Relaxed point defects in SiGaSe4Tm2 (P-3m1)

Each is one defect in a periodic cell, named by the atoms that it adds and removes. Nearby atoms may have rearranged, and its site needn't be the most stable one. Unless it was free, the lattice is the bulk crystal's, which may come from another functional.

One Se vacancy (Ga16Se63Si16Tm32), relaxed in r2SCAN:
127
Lattice="7.9257 6.8639 0 7.9257 -6.8639 0 1.9814 -3.4319 -31.3505" pbc="T T T"
Si 9.909 -8.038 -31
Si 5.946 -1.144 -30.952
Si 9.909 -1.148 -30.96
Si 13.872 -1.144 -30.952
Si 3.928 -4.602 -30.932
Si 7.904 -4.561 -30.94
Si 11.914 -4.561 -30.94
Si 15.89 -4.602 -30.932
Ga 9.909 -7.481 -28.688
Ga 5.943 -1.193 -28.556
Ga 9.909 -1.215 -28.552
Ga 13.875 -1.193 -28.556
Ga 7.804 -4.475 -28.537
Ga 12.014 -4.475 -28.537
Ga 8.456 2.172 -28.54
Ga 11.362 2.172 -28.54
Se 7.909 -6.789 -27.496
Se 11.91 -6.79 -27.496
Se 9.909 -3.457 -27.509
Se 5.746 -3.443 -27.547
Se 14.073 -3.443 -27.547
Se 7.947 -0.077 -27.504
Se 11.871 -0.078 -27.504
Se 9.906 -8.005 -24.06
Se 3.961 -4.573 -24.059
Se 7.924 -4.572 -24.057
Se 11.889 -4.572 -24.057
Se 5.943 -1.14 -24.058
Se 9.907 -1.141 -24.055
Se 13.87 -1.14 -24.058
Se 7.927 2.291 -24.059
Tm 5.943 -5.716 -22.664
Tm 9.907 -5.716 -22.664
Tm 3.963 -2.285 -22.663
Tm 7.925 -2.284 -22.663
Tm 11.888 -2.284 -22.663
Tm 15.85 -2.285 -22.663
Tm 5.945 1.148 -22.664
Tm 9.907 1.146 -22.661
Se 7.926 -6.861 -20.753
Se 5.943 -3.429 -20.752
Se 9.906 -3.429 -20.752
Se 13.87 -3.429 -20.752
Se 3.962 0.003 -20.753
Se 7.925 0.004 -20.751
Se 11.888 0.004 -20.751
Se 9.907 3.436 -20.751
Tm 5.944 -5.717 -18.84
Tm 9.907 -5.717 -18.84
Tm 3.962 -2.285 -18.84
Tm 7.925 -2.285 -18.84
Tm 11.888 -2.285 -18.84
Tm 15.851 -2.285 -18.84
Tm 5.944 1.147 -18.84
Tm 9.906 1.147 -18.839
Se 9.907 -8.004 -17.446
Se 7.925 -4.573 -17.447
Se 11.888 -4.573 -17.447
Se 5.944 -1.141 -17.447
Se 9.907 -1.141 -17.447
Se 13.869 -1.141 -17.447
Se 7.925 2.291 -17.446
Se 11.888 2.291 -17.446
Se 5.948 -5.727 -13.874
Se 9.91 -5.727 -13.874
Se 3.966 -2.295 -13.874
Se 7.929 -2.295 -13.874
Se 11.892 -2.295 -13.874
Se 5.948 1.137 -13.874
Se 9.911 1.137 -13.874
Se 7.929 4.569 -13.874
Tm 7.929 -4.583 -12.48
Tm 11.892 -4.583 -12.481
Tm 1.985 -1.151 -12.481
Tm 5.948 -1.151 -12.481
Tm 9.911 -1.151 -12.481
Tm 13.874 -1.151 -12.481
Tm 7.929 2.281 -12.481
Tm 11.892 2.281 -12.481
Se 7.929 -6.871 -10.569
Se 5.948 -3.439 -10.569
Se 9.911 -3.439 -10.569
Se 13.873 -3.439 -10.569
Se 3.966 -0.007 -10.569
Se 7.929 -0.007 -10.569
Se 11.892 -0.007 -10.569
Se 9.911 3.425 -10.569
Tm 7.929 -4.583 -8.657
Tm 11.892 -4.583 -8.658
Tm 1.985 -1.151 -8.658
Tm 5.948 -1.152 -8.658
Tm 9.91 -1.152 -8.658
Tm 13.873 -1.151 -8.658
Tm 7.929 2.281 -8.658
Tm 11.892 2.281 -8.658
Se 9.911 -5.727 -7.262
Se 3.967 -2.295 -7.263
Se 7.929 -2.295 -7.262
Se 11.892 -2.295 -7.263
Se 5.948 1.137 -7.263
Se 9.91 1.137 -7.263
Se 13.873 1.137 -7.262
Se 7.929 4.569 -7.263
Se 7.928 -6.872 -3.793
Se 3.95 -0.007 -3.777
Se 7.928 -0.014 -3.762
Se 11.906 -0.007 -3.777
Se 5.922 3.411 -3.816
Se 9.933 3.411 -3.816
Se 5.953 -3.431 -3.739
Se 9.902 -3.431 -3.739
Ga 7.928 4.536 -2.785
Ga 3.948 -2.288 -2.708
Ga 7.928 -2.29 -2.697
Ga 11.908 -2.288 -2.707
Ga 1.971 1.126 -2.714
Ga 5.933 1.143 -2.732
Ga 9.922 1.143 -2.732
Ga 13.885 1.126 -2.714
Si 7.928 4.553 -0.399
Si 3.945 -2.285 -0.299
Si 7.928 -2.266 -0.278
Si 11.911 -2.285 -0.299
Si 1.999 1.113 -0.31
Si 5.944 1.148 -0.333
Si 9.911 1.148 -0.333
Si 13.857 1.114 -0.31
